Relaxed surfaces of KS9 (C2)

Miller indices refer to the conventional cell with roughly a = 11.4 Å, b = 4.6 Å, c = 20.4 Å, beta = 89.1°. A slab's termination, or an adsorbate's site, needn't be the most stable one. Unless it was free, the lattice is the bulk crystal's, which may come from another functional.

A (11-4) slab (8 K and 72 S atoms), relaxed in r2SCAN+rVV10 with the first 53 atoms held:
80
Lattice="6.2156 0 0 -0.0761 26.3952 0 0 0 32.7879" pbc="T T F"
S 5.532 4.338 12.237
S 0.742 22.279 12.223
S 3.381 19.371 12.27
S 6.16 17.562 12.413
S 1.368 8.078 12.978
S 3.718 21.246 13.048
K 3.889 10.515 13.063
S 4.589 25.623 13.178
S 2.28 6.235 13.357
S 5.586 7.828 13.463
S 0.282 25.198 13.811
S 0.392 23.162 14.057
S 2.735 2.736 14.192
K 0.904 13.657 14.219
S 3.38 16.019 14.391
S 0.784 2.446 14.788
S 3.467 25.989 14.859
S 1.047 19.766 15.016
S 4.074 12.814 15.169
S 5.236 8.554 15.349
S 5.268 19.489 15.443
S 3.842 1.548 15.457
S 1.691 16.581 15.49
S 4.47 14.772 15.633
S 5.894 5.288 16.197
K 2.199 7.725 16.283
S 2.029 18.456 16.268
S 2.899 22.833 16.397
S 0.591 3.445 16.577
S 3.897 5.038 16.682
S 4.808 22.408 17.031
S 4.918 20.372 17.277
K 5.43 10.867 17.438
S 0.97 26.342 17.412
S 1.69 13.229 17.611
S 5.233 26.051 18.008
S 1.778 23.199 18.078
S 5.573 16.976 18.235
S 2.384 10.024 18.388
S 3.547 5.764 18.569
S 0.002 13.791 18.709
S 3.578 16.699 18.662
S 2.076 25.153 18.676
S 2.781 11.982 18.852
S 4.204 2.498 19.416
K 0.51 4.935 19.502
S 0.339 15.665 19.487
S 1.209 20.043 19.617
S 5.117 0.655 19.796
S 2.207 2.248 19.902
S 3.118 19.618 20.25
S 3.228 17.582 20.496
S 5.496 23.552 20.631
S 5.881 22.183 7.494
S 1.719 21.811 7.84
K 4.868 19.182 8.028
S 1.788 18.413 8.297
S 2.854 25.391 8.525
S 4.82 25.039 9.034
S 1.92 20.277 9.186
S 5.068 22.986 9.216
S 0.667 2.162 10.102
S 1.79 25.479 10.295
K 2.578 16.579 10.928
S 2.105 0.991 11.022
S 4.437 5.536 10.963
S 5.104 18.858 11.213
S 5.357 2.433 11.463
S 2.486 5.243 11.564
S 5.821 15.619 11.785
S 2.737 22.552 11.802
S 0.099 20.415 21.307
S 3.554 23.266 21.262
S 1.82 3.091 21.722
S 0.409 22.371 21.882
S 2.441 26.135 22.493
K 4.803 2.107 22.847
S 3.355 24.36 23.001
S 0.422 25.896 23.059
S 0.165 0.311 24.84
